Relaxed structures: amorphous SiO2/HfO2 with an oxide layer of 50% B and 50% Ho

Each slab has the added oxide between SiO2 below and HfO2 above. Learned potentials melted, quenched and relaxed it. DFT then relaxed only its middle, for up to 12 steps.

A slab (B4Hf24Ho4O108Si24), relaxed in r2SCAN:
164
Lattice="10.5 0 0 0 10.5 0 0 0 29" pbc="T T F"
O 6.974 1.133 5.226
O 4.211 0.313 5.407
O 9.504 0.503 5.416
O 8.792 3.213 5.416
O 1.548 0.157 5.45
Si 8.408 1.641 5.815
O 10.424 8.464 5.944
Si 5.689 0.572 6.077
Si 2.854 0.858 6.123
O 9.564 5.928 6.064
Si 0.152 10.073 6.11
O 3.076 2.492 6.198
O 7.142 5.053 6.343
Si 8.686 4.574 6.361
O 6.045 9.573 6.571
Si 9.586 7.378 6.841
O 8.088 7.968 6.941
O 4.683 4.481 6.96
O 5.433 1.809 7.114
Si 4.251 2.934 7.259
O 8.391 1.663 7.45
Si 5.97 5.375 7.407
O 5.741 6.997 7.486
Si 6.633 8.383 7.484
O 2.651 0.529 7.733
O 0.215 10.229 7.745
O 0.504 2.255 7.788
O 9.149 4.119 7.855
Si 9.465 2.589 8.252
Si 1.196 0.878 8.367
O 10.138 7.206 8.375
O 3.826 2.789 8.799
O 6.43 4.784 8.842
O 6.766 9.087 8.926
O 4.929 0.49 9.64
O 9.208 2.19 9.809
O 8.096 6.687 9.765
Si 9.675 6.974 9.886
O 1.286 1 9.981
Si 4.469 1.983 10.065
Si 6.923 5.665 10.116
Si 6.107 9.974 10.104
O 7.313 0.416 10.568
O 10.381 5.731 10.641
O 9.943 8.368 10.631
O 5.693 6.517 10.671
O 5.721 2.751 10.751
O 1.234 3.531 10.901
Si 8.572 1.279 11.004
Si 1.742 2.01 11.187
O 3.346 1.967 11.209
O 7.509 4.624 11.188
O 5.51 9.049 11.284
O 9.61 0.26 11.659
Si 0.68 4.827 11.713
Si 6.76 3.333 11.806
Si 5.333 7.55 11.873
Si 9.767 9.189 11.998
O 8.054 2.36 12.125
O 3.777 7.188 12.185
O 1.881 5.802 12.323
B 3.295 5.913 12.279
O 4.005 4.803 12.49
O 1.247 1.578 12.673
O 8.544 8.591 12.847
O 0.633 9.018 12.845
O 10.466 4.379 13.093
O 6.274 7.323 13.157
O 6.324 3.78 13.284
O 4.762 1.575 13.676
O 8.591 6.145 13.807
Si 7.766 7.503 13.786
B 1.4 2.172 13.896
Hf 4.37 3.493 14.028
O 7.073 0.065 14.057
O 2.295 3.178 14.138
Ho 8.433 4.091 14.089
B 0.635 8.719 14.155
Si 5.525 0.353 14.416
Ho 1.53 5.337 14.641
O 1.357 7.644 14.653
O 4.6 9.566 14.671
O 0.604 1.743 14.942
O 10.413 9.372 15.143
O 3.624 5.158 15.29
O 7.69 8.055 15.333
O 7.516 2.578 15.657
Ho 8.164 10.234 15.849
O 5.201 3.218 15.9
O 9.863 3.832 15.946
O 5.773 0.844 16.036
O 6.98 5.343 16.049
B 6.206 2.202 16.28
Si 0.136 2.389 16.367
O 0.97 6.117 16.634
Hf 0.739 8.099 16.595
Ho 4.614 9.125 16.734
Hf 4.895 5.1 16.863
O 9.666 1.26 17.059
O 5.315 7.066 17.107
Hf 7.434 7.122 17.201
Hf 7.864 3.917 17.258
O 1.294 3.031 17.362
O 9.386 8.317 17.416
O 2.448 8.66 17.411
O 6.755 9.193 17.482
O 6.501 2.317 17.72
O 8.882 5.782 17.77
Hf 0.155 4.854 17.991
O 3.995 4.124 18.37
O 9.361 3.367 18.505
O 6.472 4.803 18.494
O 4.446 9.761 18.963
O 0.178 10.235 19.085
Hf 9.474 1.433 19.243
Hf 2.409 3.215 19.389
Hf 5.826 3.158 19.448
O 1.413 4.885 19.426
Hf 9.574 8.701 19.437
Hf 2.756 8.616 19.485
Hf 6.386 9.334 19.513
O 7.576 7.679 19.557
O 8.122 10.286 19.564
O 0.802 7.663 19.758
O 0.783 2.083 19.945
O 4.028 7.321 19.939
O 4.142 2.152 19.962
O 7.59 2.22 19.991
O 2.452 3.418 21.558
O 5.964 3.416 21.56
O 9.46 3.418 21.561
O 2.456 8.666 21.552
O 5.964 8.666 21.554
O 9.459 8.667 21.553
O 5.96 0.888 21.75
O 5.956 6.136 21.749
O 2.454 0.889 21.752
O 9.457 0.89 21.755
O 2.458 6.138 21.753
O 9.456 6.137 21.753
Hf 0.706 2.005 22.044
Hf 4.207 2.003 22.037
Hf 7.709 2.007 22.042
Hf 0.706 7.252 22.035
Hf 4.208 7.253 22.037
Hf 7.707 7.254 22.035
Hf 2.455 4.666 23.144
Hf 5.957 4.669 23.143
Hf 9.456 4.667 23.146
Hf 2.456 9.914 23.139
Hf 5.959 9.918 23.139
Hf 9.457 9.914 23.14
O 0.709 3.371 23.52
O 4.204 3.372 23.508
O 7.712 3.372 23.519
O 0.709 8.617 23.509
O 4.208 8.621 23.508
O 7.71 8.621 23.511
O 0.706 0.56 23.57
O 4.208 0.562 23.562
O 7.706 0.564 23.569
O 0.705 5.814 23.567
O 4.208 5.814 23.57
O 7.703 5.815 23.567

A slab (B4Hf24Ho4O108Si24), relaxed in r2SCAN:
164
Lattice="10.5 0 0 0 10.5 0 0 0 29" pbc="T T F"
O 3.003 5.303 5.261
O 2.218 7.992 5.294
O 0.328 6.162 5.494
O 0.389 10.054 5.531
O 3.007 0.001 5.824
O 3.948 2.685 5.815
Si 1.937 6.441 5.799
O 8.006 0.011 5.952
O 5.602 4.932 6.041
O 9.13 8.247 6.02
Si 4.059 4.326 6.107
Si 1.809 9.397 6.056
O 8.254 5.712 6.259
Si 9.46 9.825 6.315
Si 9.542 6.713 6.372
Si 3.913 1.186 6.533
O 5.473 0.71 6.689
Si 6.841 5.403 7.038
Si 6.946 0.243 7.195
O 2.064 6.485 7.424
O 3.537 4.511 7.588
O 1.465 8.93 7.619
O 9.767 10.467 7.805
O 6.519 6.773 7.862
O 10.076 6.903 7.899
O 3.166 1.264 7.979
O 7.665 1.368 8.147
O 7.048 4.171 8.094
O 6.835 9.361 8.065
Si 1.074 7.456 8.259
O 1.331 4.367 8.744
Si 9.141 1.09 8.821
O 5.288 2.189 8.875
Si 6.793 7.977 8.921
Si 6.725 2.835 8.982
Si 2.828 4.972 8.975
O 10.055 2.446 9.057
Si 4.03 1.185 9.354
O 4.191 10.107 9.535
Si 0.408 3.567 9.783
O 2.81 6.375 9.843
O 8.132 7.713 9.782
O 0.796 7.961 9.754
O 5.56 8.089 9.954
O 3.589 4.034 10.067
O 8.82 0.51 10.268
O 7.322 2.565 10.444
O 9.858 4.59 10.406
O 6.319 0.101 10.66
Si 5.141 9.47 10.705
O 3.599 1.651 10.839
O 1.337 2.889 10.909
Si 7.537 1.017 11.135
Si 0.759 8.877 11.103
Si 2.917 3.084 11.175
O 1.345 10.334 11.313
Si 8.507 7.75 11.412
Si 2.613 6.587 11.549
O 9.718 8.818 11.6
Si 10.25 5.228 11.844
O 1.342 5.567 11.85
O 9.203 6.409 12.019
O 1.895 8.018 11.987
O 7.164 7.985 12.195
O 4.515 9.354 12.177
O 3.985 6.505 12.322
O 3.23 3.622 12.63
O 7.703 0.934 12.687
O 9.921 4.085 12.936
Ho 2.513 10.118 13.149
Ho 5.471 7.764 13.465
Si 2.888 3.204 14.148
B 9.311 4.282 14.125
Si 7.275 0.465 14.208
O 2.705 1.595 14.154
O 8.105 3.983 14.547
O 7.047 9.391 14.521
O 5.948 1.256 14.608
O 1.066 9.758 14.634
O 1.676 4.1 14.713
O 8.613 0.982 14.982
O 4.179 3.391 15.083
O 10.051 4.968 15.167
O 4.324 7.166 15.232
O 3.803 9.91 15.387
O 6.968 6.394 15.536
B 0.776 4.508 15.637
Hf 4.328 1.315 15.719
Ho 4.961 5.235 16.052
B 8.95 1.282 16.246
Hf 0.964 0.061 16.33
O 10.236 1.859 16.444
Hf 8.15 5.012 16.38
Ho 7.735 8.366 16.376
O 6.582 3.877 16.785
Hf 3.761 8.342 16.76
O 2.509 1.594 16.982
O 0.88 4.441 16.98
O 9.67 9.812 16.967
O 2.497 6.824 17.231
O 8.102 1.226 17.321
O 8.96 6.702 17.291
O 5.739 8.49 17.279
O 5.138 1.623 17.54
O 2.087 9.468 17.555
O 3.683 4.351 17.675
O 5.419 5.953 18.117
O 8.716 3.752 18.2
Hf 10.495 2.872 18.262
Hf 6.793 2.601 18.397
Hf 2.044 5.461 18.526
Hf 3.417 2.32 18.627
B 4.62 4.896 18.754
O 7.783 8.745 18.771
Hf 8.988 10.406 18.895
O 1.71 3.421 19.081
Hf 5.895 7.639 19.149
O 3.893 8.343 19.104
O 5.249 3.665 19.198
Hf 9.272 7.233 19.216
O 0.074 1.139 19.268
O 0.045 8.917 19.435
Hf 2.219 9.294 19.541
O 3.331 0.582 19.62
O 0.384 6.062 19.587
O 7.448 1.041 19.665
O 3.737 5.587 19.698
O 7.442 6.401 19.734
O 5.582 2.27 21.348
O 9.083 2.271 21.349
O 2.085 7.517 21.335
O 5.588 7.52 21.334
O 9.092 7.517 21.333
O 2.085 2.269 21.352
O 2.088 4.987 21.535
O 5.586 4.99 21.527
O 9.087 4.989 21.533
O 2.086 10.242 21.539
O 5.585 10.243 21.543
O 9.088 10.243 21.537
Hf 0.337 0.858 21.831
Hf 3.836 0.859 21.835
Hf 7.337 0.859 21.832
Hf 0.338 6.104 21.815
Hf 3.837 6.106 21.814
Hf 7.337 6.108 21.813
Hf 2.087 3.522 22.933
Hf 5.586 3.525 22.928
Hf 9.085 3.523 22.931
Hf 2.086 8.765 22.923
Hf 5.587 8.768 22.924
Hf 9.088 8.766 22.92
O 0.332 2.224 23.305
O 3.838 2.227 23.309
O 7.334 2.229 23.304
O 0.337 4.667 23.349
O 3.838 4.671 23.349
O 7.334 4.673 23.347
O 0.336 7.468 23.291
O 3.84 7.474 23.286
O 7.339 7.475 23.286
O 0.337 9.911 23.352
O 3.833 9.914 23.358
O 7.34 9.915 23.353

A slab (B4Hf24Ho4O108Si24), relaxed in r2SCAN:
164
Lattice="10.5 0 0 0 10.5 0 0 0 29" pbc="T T F"
O 7.656 1.917 5.545
O 2.867 2.865 5.51
O 5.545 3.432 5.476
O 0.218 3.483 5.471
O 0.972 0.906 5.608
O 0.403 8.743 5.665
O 8.999 10.304 5.664
O 10.279 6.094 5.782
O 8.203 4.44 5.881
Si 1.363 2.436 5.998
Si 7.058 3.302 6.093
Si 9.795 4.607 6.232
O 2.228 7.192 6.194
Si 0.024 10.211 6.186
Si 7.805 0.562 6.41
Si 4.264 2.882 6.356
Si 0.621 7.326 6.405
O 6.435 10.212 6.405
O 4.045 9.175 6.655
O 4.459 1.349 6.884
Si 3.308 7.849 7.203
Si 5.028 10.358 7.188
O 4.31 6.599 7.493
O 1.403 2.57 7.62
O 4.238 3.925 7.613
O 6.815 3.069 7.664
O 10.083 4.404 7.843
O 0.079 10.281 7.824
O 8.265 0.832 7.955
O 2.075 5.135 8.025
O 0.199 7.421 7.989
Si 3.682 5.298 8.247
Si 1.043 3.939 8.419
O 2.537 8.238 8.592
O 5.268 10.115 8.767
Si 9.358 0.05 8.876
Si 6.875 3.396 9.224
Si 1.132 7.897 9.295
O 6.763 5.001 9.481
O 8.888 9.124 9.511
O 3.973 5.622 9.805
O 8.295 2.958 9.894
O 0.766 3.682 9.932
O 5.716 2.619 10.062
O 9.948 0.81 10.181
O 1.039 9.29 10.194
O 1.173 6.623 10.34
Si 5.247 9.604 10.304
O 4.264 8.319 10.601
O 6.647 8.953 10.6
O 8.228 6.861 10.684
Si 8.144 8.485 10.825
Si 7.151 5.685 10.908
Si 0.738 0.183 10.981
Si 4.329 6.722 10.966
O 1.598 1.597 11.209
O 5.076 0.39 11.295
Si 0.864 3.058 11.388
Si 5.681 1.904 11.546
Si 8.347 3.028 11.521
O 5.787 6.307 11.559
Si 1.637 5.987 11.785
O 7.782 4.534 11.887
O 7.286 1.9 12.05
O 9.877 2.863 12.059
O 1.57 4.348 12.131
O 3.158 6.474 12.063
O 8.529 8.906 12.315
O 0.654 10.161 12.502
O 4.863 2.722 12.642
O 0.66 6.702 12.835
B 10.395 6.564 13.938
Si 0.653 0.231 13.985
O 1.301 1.736 14.197
Ho 8.186 8.913 14.36
O 10.081 5.381 14.51
O 9.656 0.131 14.565
Ho 4.729 3.402 14.618
O 3.261 5.082 14.602
O 10.06 7.769 14.558
O 4.964 6.797 14.871
B 6.212 6.179 15.034
B 3.648 6.31 14.968
O 1.612 9.882 15.041
O 4.374 1.105 15.121
O 6.367 4.81 15.148
O 7.35 6.942 15.171
Ho 0.802 3.717 15.26
O 9.123 2.963 15.389
O 7.328 0.14 15.72
O 2.773 7.171 15.692
Hf 2.488 1.114 15.89
O 2.911 3.124 16.182
Ho 8.55 5.004 16.204
Hf 0.714 8.159 16.213
Hf 9.103 1.231 16.281
Hf 5.567 0.458 16.616
O 0.625 1.569 16.86
O 10.253 6.641 17.047
O 10.091 9.494 17.143
O 5.634 2.47 17.167
O 0.129 4.211 17.24
O 5.076 8.989 17.267
O 3.494 0.568 17.502
O 4.835 5.742 17.484
Hf 3.671 7.436 17.587
O 1.951 8.451 17.887
O 8.599 2.142 18.016
Hf 3.501 4.049 17.972
O 7.387 4.511 18.253
O 2.415 5.771 18.281
O 6.656 0.431 18.474
Hf 0.423 5.658 18.746
B 3.215 0.342 18.843
Hf 6.774 2.541 18.785
O 7.165 7.512 18.829
Hf 0.299 2.317 18.875
O 2.125 3.148 18.924
Hf 6.14 5.828 19.049
Hf 6.052 9.104 19.099
Hf 0.444 9.36 19.053
O 1.928 0.344 19.239
O 4.969 3.933 19.431
O 9.902 0.501 19.547
O 4.607 7.524 19.47
O 10.223 7.481 19.528
O 4.343 0.133 19.573
O 9.965 4.025 19.6
O 0.663 2.208 21.158
O 5.912 2.207 21.156
O 0.665 5.708 21.159
O 5.915 5.709 21.159
O 0.664 9.207 21.158
O 5.915 9.207 21.159
O 3.386 2.205 21.353
O 8.636 2.205 21.352
O 3.385 5.704 21.353
O 8.637 5.704 21.354
O 3.387 9.203 21.354
O 8.636 9.204 21.354
Hf 4.499 0.454 21.641
Hf 9.75 0.454 21.641
Hf 4.5 3.954 21.641
Hf 9.751 3.954 21.642
Hf 4.501 7.454 21.643
Hf 9.75 7.455 21.642
Hf 1.914 2.203 22.742
Hf 7.163 2.203 22.742
Hf 1.914 5.703 22.744
Hf 7.165 5.703 22.743
Hf 1.915 9.201 22.743
Hf 7.164 9.202 22.742
O 0.618 0.456 23.115
O 5.868 0.458 23.114
O 0.618 3.957 23.116
O 5.869 3.957 23.114
O 0.618 7.458 23.118
O 5.867 7.457 23.117
O 3.06 0.453 23.164
O 8.31 0.452 23.164
O 3.06 3.953 23.167
O 8.31 3.953 23.166
O 3.059 7.45 23.166
O 8.309 7.452 23.166

A slab (B4Hf24Ho4O108Si24), relaxed in r2SCAN:
164
Lattice="10.5 0 0 0 10.5 0 0 0 29" pbc="T T F"
O 1.528 5.65 5.294
O 10.086 7.745 5.393
O 4.692 8.739 5.434
O 2.846 0.21 5.542
O 2.357 2.89 5.495
O 7.409 8.107 5.481
O 0.362 1.265 5.569
O 3.949 4.829 5.918
O 2.122 8.178 5.913
Si 2.369 4.428 6.048
Si 0.961 7.053 5.975
O 8.904 10.155 5.963
Si 1.901 1.433 6.057
Si 8.849 8.543 6.114
Si 3.306 9.261 6.141
O 8.444 2.309 6.194
O 6.804 4.389 6.207
Si 5.981 8.136 6.245
Si 9.491 1.085 6.414
Si 5.364 5.053 6.688
O 5.612 6.641 6.728
Si 8.04 3.655 7.018
O 9.398 4.539 7.269
O 1.598 4.3 7.504
O 0.579 6.617 7.492
O 6.166 9.104 7.553
O 1.927 1.31 7.69
O 8.875 8.168 7.688
O 3.611 9.394 7.74
O 9.86 1.13 8.002
Si 0.256 5.11 8.008
O 5.057 4.369 8.119
O 7.438 3.297 8.495
Si 4.966 9.235 8.631
Si 0.757 1.27 8.806
Si 6.114 3.804 9.259
Si 8.812 7.899 9.266
O 4.902 0.173 9.369
O 0.571 2.685 9.538
O 8.48 6.317 9.514
O 0.523 5.217 9.597
O 4.801 8.09 9.754
O 7.673 8.916 9.875
O 0.726 0.22 10.047
O 5.486 2.583 10.03
O 10.203 8.144 10.033
O 6.718 4.761 10.432
Si 5.093 1.156 10.618
Si 0.449 3.91 10.556
O 2.257 8.015 10.553
Si 8.241 5.249 10.73
O 9.376 4.103 11.041
Si 3.79 7.754 10.995
O 3.959 6.142 11.219
Si 0.79 7.889 11.223
Si 7.453 9.747 11.263
O 6.299 0.377 11.409
O 3.716 1.597 11.416
O 8.864 0 11.521
Si 10.48 0.089 11.501
O 1.731 3.687 11.546
O 8.176 6.096 12.114
Si 2.994 2.853 12.197
O 0.553 9.236 12.201
O 0.512 6.72 12.254
O 7.064 8.545 12.315
O 0.385 1.354 12.427
O 4.17 8.53 12.37
O 4.083 3.969 12.661
Si 4.219 5.579 12.707
Si 7.134 7.025 12.872
O 5.73 6.263 13.131
O 2.365 2.084 13.512
B 1.162 1.364 13.565
O 3.357 6.319 13.841
O 7.068 3.16 13.975
Ho 10.247 7.47 14.16
O 7.826 7.274 14.329
Hf 4.379 7.987 14.334
O 5.183 1.642 14.439
O 0.927 0.706 14.696
B 6.119 2.563 14.742
B 7.593 8.565 14.943
O 8.718 9.299 15.007
O 6.277 8.759 15.317
O 3.262 9.193 15.307
Ho 3.41 1.006 15.373
Ho 8.258 4.146 15.448
O 9.819 5.792 15.366
O 0.946 7.978 15.868
O 6.195 3.011 16.12
O 4.745 6.889 16.122
Ho 9.829 0.396 16.157
O 9.436 2.558 16.173
O 2.834 2.69 16.373
O 2.629 5.746 16.723
B 3.962 5.901 16.685
Hf 0.344 6.438 17.125
Hf 2.366 8.739 17.294
O 1.151 10.364 17.375
O 0.597 4.47 17.514
Hf 5.787 8.552 17.522
O 4.421 10.194 17.451
O 4.618 4.973 17.55
O 7.551 9.547 17.588
O 7.873 4.264 17.731
Hf 2.494 3.763 17.911
Hf 5.939 3.309 18.053
O 9.155 6.756 18.094
Hf 9.763 3.191 18.185
O 9.394 1.185 18.338
O 1.308 7.616 18.408
O 3.977 7.798 18.428
O 4.14 2.479 18.677
O 6.381 7.008 18.72
O 6.571 1.631 18.91
O 1.121 2.397 18.857
Hf 7.882 0.065 19.223
Hf 7.974 5.754 19.224
Hf 0.792 0.465 19.291
Hf 4.51 0.612 19.265
Hf 4.487 6.095 19.393
O 6.091 4.631 19.728
O 2.95 4.826 19.666
O 6.012 9.717 19.73
O 2.678 10.206 19.652
O 9.407 4.349 19.795
O 9.694 9.782 19.84
O 0.907 0.587 21.422
O 4.408 0.586 21.424
O 7.911 0.589 21.423
O 0.91 5.835 21.422
O 4.409 5.836 21.419
O 7.909 5.838 21.421
O 0.913 3.31 21.618
O 4.411 3.309 21.619
O 7.911 3.311 21.617
O 0.915 8.561 21.62
O 4.412 8.559 21.619
O 7.911 8.561 21.618
Hf 2.662 4.424 21.906
Hf 6.161 4.425 21.905
Hf 9.662 4.425 21.904
Hf 2.664 9.674 21.909
Hf 6.161 9.675 21.908
Hf 9.663 9.674 21.906
Hf 0.912 1.838 23.007
Hf 4.412 1.839 23.008
Hf 7.912 1.839 23.007
Hf 0.913 7.088 23.006
Hf 4.411 7.087 23.006
Hf 7.91 7.089 23.006
O 2.659 0.546 23.378
O 6.161 0.546 23.378
O 9.662 0.542 23.379
O 2.662 2.987 23.436
O 6.162 2.986 23.433
O 9.662 2.984 23.429
O 2.663 5.796 23.376
O 6.16 5.795 23.376
O 9.66 5.793 23.376
O 2.662 8.236 23.438
O 6.161 8.236 23.434
O 9.662 8.233 23.429

A slab (B4Hf24Ho4O108Si24), relaxed in r2SCAN:
164
Lattice="10.5 0 0 0 10.5 0 0 0 29" pbc="T T F"
O 2.196 9.582 5.403
O 3.457 1.497 5.542
O 4.907 9.695 5.561
O 2.229 6.995 5.688
O 3.56 4.339 5.785
O 10.252 8.343 5.918
Si 3.481 10.419 5.973
Si 1.383 8.343 6.121
O 7.583 8.795 6.173
Si 3.714 2.834 6.472
Si 2.72 5.62 6.451
Si 6.082 9.27 6.638
O 10.402 2.577 6.683
O 9.355 0.16 6.758
O 1.267 4.969 6.772
Si 9.071 9.065 6.829
O 5.261 2.635 6.992
Si 0.986 3.529 7.446
O 6.335 0.138 7.453
Si 9.438 1.567 7.538
O 5.471 8.047 7.501
O 2.467 2.821 7.569
O 3.37 10.364 7.613
O 7.912 2.169 7.691
O 3.667 6.087 7.698
O 1.453 8.596 7.727
Si 6.341 1.71 7.808
O 9.073 8.654 8.417
Si 4.519 7.212 8.51
Si 2.511 9.425 8.631
O 0.241 3.894 8.82
O 10.253 1.353 8.932
O 9.43 6.233 9.158
O 3.45 8.221 9.221
O 5.854 1.72 9.337
O 5.384 6.436 9.645
Si 8.979 7.704 9.698
Si 9.917 4.827 9.835
O 1.786 10.298 9.76
Si 0.632 0.875 10.173
O 8.655 3.889 10.243
O 7.45 7.868 10.197
O 1.286 2.223 10.728
Si 5.392 2.204 10.774
O 3.813 2.392 10.887
Si 6.396 6.841 10.863
O 9.909 8.173 10.939
O 6.124 3.581 11.09
O 0.222 5.267 11.177
O 10.296 0.203 11.384
Si 7.59 4.122 11.437
O 7.363 5.713 11.533
Si 2.474 2.582 11.738
O 5.801 1.101 11.877
O 5.557 7.388 12.099
Si 10.299 9.249 12.088
O 2.333 4.11 12.22
O 1.33 8.73 12.55
Si 0.851 4.704 12.562
O 4.004 9.693 12.584
O 8.085 3.425 12.79
O 2.309 1.626 13.02
Si 5.171 0.274 13.075
O 10.441 3.49 13.112
Si 2.706 9.019 13.351
O 9.48 9.195 13.469
B 9.185 3.177 13.585
O 6.348 9.794 13.586
O 1.119 5.774 13.721
O 3.377 7.633 13.854
Hf 5.419 7.974 13.945
O 4.447 1.099 14.276
O 7.332 7.411 14.408
Si 2.807 1.124 14.479
Ho 0.065 7.53 14.63
O 2.332 10.05 14.552
B 7.796 6.167 14.727
O 9.028 2.687 14.83
O 4.648 4.353 14.8
O 6.951 5.082 14.948
O 9.105 5.846 14.88
B 5.574 5.215 15.126
Ho 2.923 5.722 15.119
Ho 7.867 9.625 15.275
O 5.151 6.519 15.587
O 2.235 1.922 15.723
O 1.751 7.381 15.905
O 5.461 9.056 15.854
O 9.252 8.286 16.095
O 6.387 0.742 16.155
Ho 8.906 4.143 16.305
B 5.359 10.367 16.339
O 4.388 0.268 17.216
O 3.056 5.481 17.293
O 0.349 3.612 17.427
O 7.109 3.627 17.522
O 7.413 6.293 17.496
O 0.116 6.135 17.627
Hf 5.726 7.518 17.582
O 7.311 8.907 17.587
Hf 1.866 2.237 17.681
O 3.865 2.94 17.799
O 3.804 8.196 17.824
Hf 5.723 2.036 17.904
Hf 1.956 7.243 17.9
O 0.388 8.67 17.938
O 10.487 1.172 18.02
Hf 9.1 7.45 17.956
O 7.778 1.251 18.177
O 2.276 0.566 18.855
Si 9.175 1.654 18.87
O 5.327 5.891 18.899
Hf 3.674 4.606 19.048
Hf 7.088 4.853 19.124
Hf 3.899 9.785 19.108
Hf 0.294 4.752 19.177
Hf 0.543 10.014 19.289
Hf 7.34 9.986 19.309
O 5.579 0.619 19.373
O 8.949 5.673 19.395
O 1.957 3.291 19.542
O 1.999 5.867 19.504
O 5.687 8.555 19.545
O 9.2 3.106 19.573
O 5.626 3.364 19.634
O 8.93 8.502 19.666
O 2.152 8.646 19.7
O 9.188 0.466 19.965
O 0.331 4.423 21.32
O 3.83 4.421 21.321
O 7.332 4.423 21.32
O 0.331 9.671 21.302
O 3.827 9.67 21.302
O 7.329 9.671 21.304
O 0.332 1.9 21.511
O 3.835 1.897 21.51
O 7.334 1.899 21.512
O 0.331 7.144 21.503
O 3.832 7.145 21.505
O 7.332 7.144 21.504
Hf 2.084 3.014 21.806
Hf 5.583 3.013 21.807
Hf 9.082 3.015 21.806
Hf 2.082 8.262 21.787
Hf 5.582 8.262 21.786
Hf 9.082 8.26 21.787
Hf 0.333 0.425 22.89
Hf 3.833 0.423 22.89
Hf 7.334 0.425 22.891
Hf 0.331 5.681 22.9
Hf 3.831 5.682 22.901
Hf 7.331 5.681 22.901
O 2.083 1.575 23.326
O 5.585 1.574 23.329
O 9.083 1.574 23.328
O 2.08 4.389 23.275
O 5.582 4.39 23.275
O 9.08 4.389 23.276
O 2.081 6.831 23.32
O 5.581 6.832 23.322
O 9.081 6.83 23.322
O 2.083 9.636 23.255
O 5.58 9.636 23.253
O 9.085 9.634 23.255

A slab (B4Hf24Ho4O108Si24), relaxed in r2SCAN:
164
Lattice="10.5 0 0 0 10.5 0 0 0 29" pbc="T T F"
O 2.8 1.732 5.176
O 3.78 4.45 5.269
O 2.109 9.531 5.409
O 5.702 6.305 5.524
O 2.849 6.98 5.601
Si 4.111 5.93 5.92
Si 3.501 2.99 5.958
O 8.087 7.658 5.995
Si 2.239 0.499 6.107
O 0.204 7.961 6.307
Si 1.842 8.138 6.25
O 4.866 2.257 6.449
O 8.111 5.045 6.397
Si 7.133 6.383 6.396
O 0.777 1.049 6.534
O 9.102 10.183 6.512
O 8.94 2.442 6.822
Si 9.228 8.556 6.764
Si 9.775 1.052 7.121
O 2.535 3.349 7.223
O 3.264 0.193 7.388
Si 8.142 3.76 7.422
O 4.159 5.885 7.544
O 6.579 3.515 7.7
O 2.259 8.384 7.819
Si 5.511 2.351 7.923
O 6.653 6.576 7.939
O 4.837 8.443 7.953
Si 3.508 9.333 8.282
Si 5.133 6.892 8.387
O 8.918 8.432 8.355
O 6.283 1.079 8.569
O 9.939 0.973 8.741
Si 2.794 3.078 8.792
O 8.663 4.085 8.933
O 4.367 2.756 8.992
O 1.881 1.839 9.205
O 2.261 4.334 9.735
O 3.471 9.756 9.797
Si 0.502 1.447 9.918
O 4.97 6.521 9.94
Si 8.554 8.562 9.948
O 7.352 9.656 9.921
Si 6.747 0.644 10.062
Si 8.698 3.2 10.268
O 8.307 7.01 10.413
O 7.663 1.957 10.505
O 10.217 2.733 10.521
O 0.075 5.691 10.743
Si 1.653 5.3 10.901
O 2.588 6.639 11.018
O 5.501 0.434 11.069
O 0.94 0.522 11.142
O 9.449 9.195 11.186
Si 4.249 9.899 11.206
O 8.282 4.367 11.32
Si 9.034 5.854 11.304
Si 4.197 6.859 11.33
O 4.658 8.39 11.629
O 3.225 0.089 12.195
O 1.798 4.64 12.412
Si 1.752 0.591 12.626
O 4.468 5.828 12.553
Si 9.215 9.857 12.691
O 8.313 0.635 12.873
O 8.831 6.202 12.852
O 1.786 2.145 13.047
O 9.946 3.375 13.195
O 5.947 3.986 13.233
O 0.284 10.274 13.299
Ho 7.871 2.899 13.356
Si 0.991 3.511 13.364
B 4.986 4.838 13.507
O 0.672 6.872 13.688
O 8.989 8.618 13.73
O 3.189 7.931 13.775
Si 9.615 7.104 13.939
Hf 2.509 6.167 14.131
O 2.174 10.468 14.354
B 0.923 9.94 14.531
O 4.218 4.925 14.681
O 1.401 4.144 14.836
O 8.008 3.713 15.257
O 9.214 6.711 15.46
Hf 3.087 8.849 15.492
O 0.619 9.151 15.528
O 4.955 8.677 15.922
O 2.44 6.972 16.016
O 6.502 6.075 16.115
O 2.398 1.781 16.475
Hf 8.27 5.117 16.488
O 10.039 2.092 16.697
Hf 1.09 3.274 16.663
Ho 5.04 4.657 16.87
Ho 9.492 8.449 16.91
Hf 6.018 7.74 17.244
O 3.113 10.134 17.34
B 2.949 1.008 17.411
O 7.49 9.26 17.445
O 10.255 4.774 17.476
O 2.835 4.263 17.663
O 7.059 4.092 17.861
O 4.578 6.431 17.919
O 8.057 6.79 17.998
O 10.402 10.141 18.066
Ho 2.369 6.571 18.184
O 0.312 7.472 18.34
O 7.495 1.351 18.449
Hf 9.683 1.485 18.536
O 3.446 1.533 18.605
O 0.938 2.778 18.898
O 5.419 8.768 18.988
B 8.584 7.014 19.238
Hf 7.17 9.931 19.336
Hf 6.926 2.975 19.444
O 4.996 3.667 19.354
O 2.459 8.325 19.44
Hf 3.713 9.944 19.433
Hf 3.075 3.402 19.47
Hf 10.395 4.507 19.469
Hf 0.486 9.076 19.629
O 8.95 3.128 19.704
O 8.713 8.284 19.716
O 1.831 5.187 19.932
O 8.942 5.888 19.983
O 1.799 0.172 20.072
O 8.978 0.27 20.099
O 5.467 0.537 20.062
O 0.104 4.313 21.64
O 3.605 4.312 21.637
O 7.105 4.311 21.639
O 0.104 9.563 21.637
O 3.605 9.561 21.638
O 7.104 9.562 21.638
O 0.105 1.589 21.834
O 3.605 1.588 21.833
O 7.106 1.589 21.835
O 0.106 6.841 21.831
O 3.605 6.839 21.835
O 7.106 6.838 21.835
Hf 1.854 0.476 22.119
Hf 5.355 0.476 22.122
Hf 8.854 0.477 22.122
Hf 1.854 5.727 22.122
Hf 5.355 5.726 22.122
Hf 8.856 5.726 22.122
Hf 0.105 3.062 23.223
Hf 3.605 3.062 23.221
Hf 7.105 3.063 23.223
Hf 0.105 8.311 23.22
Hf 3.606 8.312 23.222
Hf 7.107 8.311 23.222
O 1.854 1.916 23.645
O 5.355 1.916 23.646
O 8.855 1.918 23.647
O 1.858 4.357 23.595
O 5.351 4.357 23.595
O 8.852 4.358 23.597
O 1.854 7.166 23.647
O 5.356 7.166 23.647
O 8.858 7.166 23.647
O 1.853 9.607 23.593
O 5.354 9.606 23.595
O 8.854 9.607 23.595
